Relaxed structures: Pnma MoO3(100) on Pm-3m ScF3(110)

3 cells of MoO3(100) on 2 of ScF3(110), with [001] along [001]; the film is strained by +3.3% and +3.1% in the plane and −2.9% along its normal. The learned potential PET-MAD placed the film on the substrate, for up to three pairs of terminations. DFT then relaxed up to 6 Å on each side of the interface, with the rest of the substrate held and the rest of the film rigid, and the same atoms of each slab alone.

The interface (42 F, 18 Mo, 54 O and 14 Sc atoms), relaxed in r2SCAN+rVV10:
128
Lattice="4.0316 0 0 0 11.403 0 0 0 53.76" pbc="T T F"
F 0 0.717 6.921
F 0 6.419 6.921
Sc 0.005 0.013 8.608
F 2.02 5.467 8.638
Sc 0.005 5.714 8.608
F 2.02 11.169 8.638
F 4.031 4.084 9.84
F 4.031 9.786 9.84
F 0.001 1.382 10.013
F 0.001 7.084 10.013
Sc 0.003 2.854 11.399
F 2.018 2.85 11.425
Sc 0.003 8.555 11.399
F 2.018 8.552 11.425
F 0 1.425 12.816
F 0 4.276 12.816
F 0 7.127 12.816
F 0 9.978 12.816
Sc 0 0 14.241
F 2.016 0 14.241
Sc 0 5.702 14.241
F 2.016 5.702 14.241
F 0 1.425 15.667
F 0 4.276 15.667
F 0 7.127 15.667
F 0 9.978 15.667
Sc 0 2.851 17.092
F 2.016 2.851 17.092
Sc 0 8.552 17.092
F 2.016 8.552 17.092
F 0 1.425 18.517
F 0 4.276 18.517
F 0 7.127 18.517
F 0 9.978 18.517
Sc 0 0 19.943
F 2.016 0 19.943
Sc 0 5.702 19.943
F 2.016 5.702 19.943
F 0 1.425 21.368
F 0 4.276 21.368
F 0 7.127 21.368
F 0 9.978 21.368
F 2.006 8.559 22.74
Sc 0.017 2.853 22.814
F 2.032 2.851 22.774
Sc 4.022 8.552 22.759
F 3.997 7.187 24.215
F 4.021 9.889 24.246
F 0.041 1.521 24.326
F 0.023 4.168 24.338
F 1.995 5.731 25.253
F 2.02 11.365 25.259
Sc 3.992 5.772 25.575
Sc 4.016 11.335 25.571
F 0.453 6.622 27.186
F 0.47 10.575 27.227
O 2.615 8.603 27.347
O 2.836 1.19 27.428
O 2.849 4.595 27.432
Mo 2.47 8.599 28.996
Mo 2.536 1.002 29.087
Mo 2.54 4.791 29.09
O 0.824 1.05 29.231
O 0.829 4.748 29.227
O 0.765 8.595 29.25
O 2.812 6.681 29.513
O 2.808 10.515 29.517
O 2.855 2.897 29.613
O 2.955 0.991 31.271
O 2.955 4.803 31.267
O 2.925 8.598 31.294
O 0.967 2.898 31.623
O 0.94 6.704 31.598
O 0.94 10.493 31.598
Mo 3.282 2.896 31.765
Mo 3.253 6.717 31.761
Mo 3.252 10.482 31.761
O 3.011 2.897 33.416
O 3.011 6.697 33.416
O 3.011 10.498 33.416
O 0.995 0.997 33.977
O 0.995 4.798 33.977
O 0.995 8.599 33.977
Mo 1.222 0.993 35.637
Mo 1.222 4.794 35.637
Mo 1.222 8.595 35.637
O 2.942 0.946 35.814
O 2.942 4.747 35.814
O 2.942 8.548 35.814
O 0.909 2.874 36.12
O 0.909 6.675 36.12
O 0.909 10.476 36.12
O 0.827 0.975 37.882
O 0.827 4.776 37.882
O 0.827 8.577 37.882
O 2.825 2.898 38.194
O 2.825 6.699 38.194
O 2.825 10.501 38.194
Mo 0.514 2.869 38.365
Mo 0.514 6.67 38.365
Mo 0.514 10.471 38.365
O 0.738 2.864 40.025
O 0.738 6.665 40.025
O 0.738 10.466 40.025
O 2.756 0.961 40.589
O 2.756 4.762 40.589
O 2.756 8.563 40.589
Mo 2.525 0.959 42.248
Mo 2.525 4.76 42.248
Mo 2.525 8.561 42.248
O 0.804 0.963 42.421
O 0.804 4.764 42.421
O 0.804 8.565 42.421
O 2.833 2.864 42.726
O 2.833 6.665 42.726
O 2.833 10.466 42.726
O 2.922 0.965 44.49
O 2.922 4.766 44.49
O 2.922 8.567 44.49
O 0.931 2.868 44.82
O 0.931 6.669 44.82
O 0.931 10.47 44.82
Mo 3.236 2.871 44.977
Mo 3.236 6.672 44.977
Mo 3.236 10.473 44.977
O 2.99 2.864 46.625
O 2.99 6.665 46.625
O 2.99 10.466 46.625

The strained slab of Pnma MoO3(100) alone (18 Mo and 54 O atoms), relaxed in r2SCAN+rVV10:
72
Lattice="4.0316 0 0 0 11.403 0 0 0 33.6" pbc="T T F"
O 2.794 1.006 7.254
O 2.794 4.807 7.254
O 2.794 8.608 7.254
Mo 2.553 1.006 8.903
Mo 2.553 4.807 8.903
Mo 2.553 8.608 8.903
O 0.829 1.006 9.062
O 0.829 4.807 9.062
O 0.829 8.608 9.062
O 2.866 2.906 9.385
O 2.866 6.708 9.385
O 2.866 10.509 9.385
O 2.982 1.006 11.139
O 2.982 4.807 11.139
O 2.982 8.608 11.139
O 0.985 2.907 11.451
O 0.985 6.708 11.451
O 0.985 10.509 11.451
Mo 3.297 2.907 11.617
Mo 3.297 6.708 11.617
Mo 3.297 10.509 11.617
O 3.056 2.906 13.271
O 3.056 6.707 13.271
O 3.056 10.508 13.271
O 1.04 1.006 13.831
O 1.04 4.807 13.831
O 1.04 8.608 13.831
Mo 1.267 1.003 15.492
Mo 1.267 4.804 15.492
Mo 1.267 8.605 15.492
O 2.987 0.956 15.669
O 2.987 4.757 15.669
O 2.987 8.558 15.669
O 0.954 2.884 15.975
O 0.954 6.685 15.975
O 0.954 10.486 15.975
O 0.872 0.985 17.736
O 0.872 4.786 17.736
O 0.872 8.587 17.736
O 2.87 2.908 18.049
O 2.87 6.709 18.049
O 2.87 10.51 18.049
Mo 0.559 2.879 18.22
Mo 0.559 6.68 18.22
Mo 0.559 10.481 18.22
O 0.783 2.874 19.88
O 0.783 6.675 19.88
O 0.783 10.476 19.88
O 2.801 0.971 20.444
O 2.801 4.771 20.444
O 2.801 8.572 20.444
Mo 2.57 0.968 22.102
Mo 2.57 4.769 22.102
Mo 2.57 8.57 22.102
O 0.849 0.973 22.276
O 0.849 4.774 22.276
O 0.849 8.575 22.276
O 2.878 2.873 22.58
O 2.878 6.675 22.58
O 2.878 10.476 22.58
O 2.967 0.975 24.345
O 2.967 4.776 24.345
O 2.967 8.577 24.345
O 0.976 2.878 24.675
O 0.976 6.679 24.675
O 0.976 10.48 24.675
Mo 3.281 2.881 24.832
Mo 3.281 6.681 24.832
Mo 3.281 10.482 24.832
O 3.035 2.874 26.48
O 3.035 6.675 26.48
O 3.035 10.476 26.48
